Relaxed surfaces of Al2Te3 (P21/c)

Miller indices refer to the conventional cell with roughly a = 7.2 Å, b = 13.0 Å, c = 14.8 Å, beta = 90.2°. A slab's termination, or an adsorbate's site, needn't be the most stable one. Unless it was free, the lattice is the bulk crystal's, which may come from another functional.

A (001) slab (16 Al and 24 Te atoms), relaxed in r2SCAN+rVV10:
40
Lattice="7.2051 0 0 0 12.8949 0 0 0 25.6309" pbc="T T F"
Te 0.68 1.208 7.109
Te 4.269 3.162 7.102
Te 0.561 5.494 7.525
Te 4.224 7.493 7.495
Te 0.624 9.816 7.547
Te 4.172 11.801 7.567
Al 3.13 5.284 8.206
Al 6.651 3.217 8.336
Al 6.732 12.019 8.272
Al 3.042 1.173 8.383
Al 4.194 7.638 10.038
Al 0.609 9.682 10.089
Al 0.523 5.559 10.2
Al 4.125 11.718 10.241
Te 3.012 1.035 10.934
Te 6.643 3.333 10.885
Te 3.091 5.36 10.877
Te 6.683 11.938 10.946
Te 6.562 7.667 11.299
Te 2.974 9.608 11.341
Te 4.268 3.287 14.29
Te 0.68 5.228 14.332
Te 0.559 0.957 14.685
Te 0.6 9.562 14.746
Te 4.231 11.86 14.697
Te 4.152 7.535 14.754
Al 3.118 1.177 15.39
Al 6.72 7.336 15.431
Al 6.634 3.213 15.542
Al 3.049 5.257 15.593
Al 4.201 11.722 17.248
Al 0.591 9.678 17.295
Al 0.511 0.876 17.359
Al 4.113 7.611 17.425
Te 3.07 1.093 18.064
Te 6.618 3.079 18.084
Te 3.018 5.402 18.136
Te 6.681 7.401 18.106
Te 2.973 9.732 18.529
Te 6.563 11.687 18.522
